SrIrF6 (R-3)

SrIrF6 was built from PbIrF6 (R-3; itself a constructed crystal) by replacing Pb by Sr. Relaxed with PBEsol (VASP) in place of PBEsol (our DFT code), this cell has proportions that differ by 7%, so its geometry is uncertain.

Method
Structure relaxed by PBEsol in our DFT code. Also run on that structure: LDA+SOC (VASP). Relaxed separately: the machine-learned potential SevenNet-l3i5 and r2SCAN (our DFT code).

Computing times, on virtual CPUs of a shared AMD EPYC server
Method | k-points | One run
PBEsol (our DFT code) | 9×9×9 | 97 s on 1 CPU
LDA+SOC (VASP) | 9×9×9 | not given
r2SCAN (our DFT code) | 9×9×9 | 97 s on 1 CPU
HSE06 (our DFT code) | 7×7×7 | 75 s on 8 CPUs
HISS (our DFT code) | 7×7×7 | 56 s on 12 CPUs
SevenNet-l3i5 | n/a | under 1 s on 1 CPU
One run is the wall time to compute the 8-atom cell from scratch, at fixed geometry with those k-points, plus any analysis of its bands, orbitals and charges, which differs between methods.

The density of states is a broadened average over interpolated bands, and can be 20% or more from the value at the Fermi level itself. Bulk SrIrF6 was computed with parallel spins. At its relaxed geometry under PBEsol, the lower of two antiparallel starts ends within 15 meV per magnetic atom, so the true order is left open.

Structure
The crystal is trigonal (R-3). Its primitive cell in POSCAR format:
SrIrF6
1.0
2.8906 1.6689 5.004
-2.8906 1.6689 5.004
0 -3.3378 5.004
F Ir Sr
6 1 1
Direct
0.8233 0.2827 0.6188
0.1767 0.7173 0.3812
0.2827 0.6188 0.8233
0.7173 0.3812 0.1767
0.6188 0.8233 0.2827
0.3812 0.1767 0.7173
0.5 0.5 0.5
0 0 0

Stability
At 0 K, PBEsol finds no imaginary vibration at the zone centre.

Properties
Property | PBEsol | LDA+SOC | SevenNet-l3i5 | r2SCAN
Band gap (eV) | 0.00 | 0.23 | n/a | 0.48
Formation energy (eV/atom) | −2.405 | n/a | −2.472 | −2.649
Spin moment per atom (μB) | 0.12 | 0.05 | n/a | 0.12
Volume per atom (Å³) | 18.10 | n/a | 20.00 | 15.98
Bulk modulus (GPa) | 4 | n/a | 11 | 13
Density of states at E_F (states/eV per atom) | 0.97 | n/a | n/a | n/a
Shear modulus (GPa) | 8 | n/a | 11 | 6
Debye temperature from elasticity (K) | 157 | n/a | 195 | 140
Highest phonon at Γ (cm⁻¹) | 632 | n/a | 621 | 622

It has no band gap in PBEsol, and the states at the Fermi level are mainly Ir d and F p. In VASP, PBEsol gives a volume per atom of 16.55 Å³.